Relaxed surfaces of As6FeCo3W2Ti2CaNa (Pm)

Miller indices refer to the conventional cell with roughly a = 6.8 Å, b = 3.9 Å, c = 10.4 Å, beta = 90.1°. A slab's termination, or an adsorbate's site, needn't be the most stable one. Unless it was free, the lattice is the bulk crystal's, which may come from another functional.

A (001) slab (6 As, 1 Ca, 3 Co, 1 Fe, 1 Na, 2 Ti and 2 W atoms), relaxed in r2SCAN with the first 6 atoms held:
16
Lattice="3.9185 0 0 0 6.7748 0 0 0 23.3489" pbc="T T F"
Ti 0 0.004 10.669
Ti 1.959 3.381 10.686
Co 0 2.257 11.794
Co 1.959 5.647 11.755
As 0 4.523 12.439
As 1.959 1.123 12.451
Na 1.959 1.149 7.543
Ca 0 4.492 7.636
As 1.959 5.653 9.345
As 0 2.253 9.377
W 0 2.26 14.149
W 1.959 5.641 14.133
Co 1.959 1.135 14.805
Fe 0 4.507 14.802
As 1.959 3.397 15.747
As 0 6.769 15.769

A (001) slab (12 As, 2 Ca, 6 Co, 2 Fe, 2 Na, 4 Ti and 4 W atoms), relaxed in r2SCAN with the first 20 atoms held:
32
Lattice="6.7748 0 0 0 7.837 0 0 0 25.4126" pbc="T T F"
Ti 0.004 0 10.669
Ti 3.381 1.959 10.686
Ti 0.004 3.918 10.669
Ti 3.381 5.878 10.686
Co 2.257 0 11.794
Co 5.647 1.959 11.755
Co 2.257 3.918 11.794
Co 5.647 5.878 11.755
As 4.523 0 12.439
As 4.523 3.918 12.439
As 1.123 1.959 12.451
As 1.123 5.878 12.451
W 2.268 0 14.146
W 5.632 1.959 14.124
W 2.268 3.918 14.146
W 5.632 5.878 14.124
Fe 4.502 0 14.787
Co 1.14 1.959 14.814
Fe 4.502 3.918 14.787
Co 1.14 5.878 14.814
Na 1.137 5.718 7.832
Ca 4.518 0.089 7.915
As 2.202 0.032 9.378
As 5.692 2.035 9.377
As 2.302 3.852 9.415
As 5.602 5.824 9.36
As 3.403 1.955 15.831
As 0.019 3.909 15.809
As 3.367 5.913 15.823
As 6.75 7.814 15.819
Ca 4.517 4.041 17.573
Na 1.165 1.718 17.702
